Relaxed structures from a DFT study of atomic N adsorbed on fluorinated monoclinic HfO2(001), with 7.6 bridging F per nm²

They can include metastable forms and reference structures, such as a clean host or a free molecule. Learned potentials proposed many of the starting structures, and made any amorphous part.

A slab (F16Hf32NO56, net moment 1 μB), relaxed in r2SCAN+rVV10 with the first 28 atoms held:
105
Lattice="10.179 0 0 0 10.3684 0 0 0 27" pbc="T T F"
F 4.031 1.17 5
F 9.121 1.17 5
F 4.032 6.354 5
F 9.121 6.354 5
O 4.256 3.743 5.235
O 9.346 3.743 5.235
O 4.256 8.927 5.235
O 9.346 8.927 5.235
F 1.398 0.967 5.609
F 6.487 0.967 5.609
F 1.398 6.151 5.609
F 6.488 6.151 5.609
Hf 3.034 4.912 6.149
Hf 8.123 4.912 6.149
Hf 3.034 10.096 6.149
Hf 8.123 10.096 6.149
Hf 0.001 2.387 6.374
Hf 5.09 2.387 6.374
Hf 0.001 7.572 6.374
Hf 5.09 7.572 6.374
O 1.676 3.53 6.748
O 6.765 3.53 6.748
O 1.676 8.714 6.748
O 6.765 8.714 6.748
O 3.606 1.24 7.465
O 8.695 1.24 7.466
O 3.606 6.424 7.466
O 8.695 6.424 7.465
O 4.037 3.89 7.771
O 9.128 3.889 7.771
O 4.037 9.072 7.768
O 9.127 9.073 7.769
O 0.854 1.595 8.26
O 5.943 1.598 8.261
O 0.856 6.778 8.262
O 5.941 6.781 8.266
Hf 2.458 2.776 8.666
Hf 7.55 2.775 8.664
Hf 2.461 7.957 8.665
Hf 7.55 7.957 8.663
Hf 4.709 0.226 9.11
Hf 9.795 0.227 9.111
Hf 4.707 5.41 9.117
Hf 9.803 5.409 9.116
O 6.359 4.219 9.449
O 6.36 9.4 9.447
O 1.273 4.217 9.46
O 1.263 9.393 9.453
O 3.138 1.323 10.05
O 8.228 1.324 10.053
O 3.136 6.509 10.071
O 8.232 6.509 10.056
O 3.618 3.847 10.344
O 8.708 3.845 10.344
O 3.616 9.026 10.337
O 8.705 9.028 10.344
O 5.484 0.947 10.948
O 0.399 0.957 10.944
O 0.402 6.14 10.958
O 5.481 6.13 10.96
Hf 2.06 4.944 11.304
Hf 7.142 4.941 11.287
Hf 2.053 10.133 11.278
Hf 7.136 10.125 11.286
Hf 4.298 2.406 11.736
Hf 9.384 2.398 11.733
Hf 4.286 7.582 11.742
Hf 9.375 7.582 11.729
O 0.83 3.559 12.122
O 5.923 3.556 12.121
O 5.908 8.739 12.121
O 0.8 8.771 12.141
O 2.716 1.282 12.627
O 7.804 1.276 12.634
O 7.802 6.466 12.639
O 2.687 6.474 12.688
O 3.187 3.924 12.931
O 8.253 3.932 12.924
O 3.153 9.12 12.903
O 8.244 9.11 12.927
O 10.152 1.655 13.65
O 5.074 1.651 13.651
O 10.164 6.829 13.662
O 5.05 6.854 13.662
Hf 1.67 2.766 14.003
Hf 6.762 2.765 14.017
Hf 1.645 7.966 13.982
Hf 6.756 7.961 14.026
Hf 3.721 0.265 14.246
Hf 8.807 0.263 14.257
Hf 8.798 5.443 14.265
Hf 3.75 5.453 14.309
F 0.261 4.211 14.747
F 5.382 4.185 14.769
F 0.297 9.421 14.753
F 5.385 9.412 14.755
O 2.492 1.414 15.168
O 7.584 1.422 15.181
O 7.57 6.609 15.179
F 2.656 3.986 15.367
F 7.825 3.988 15.394
N 2.406 6.664 15.415
F 2.772 9.152 15.356
F 7.835 9.17 15.394
O 3.392 6.332 16.203
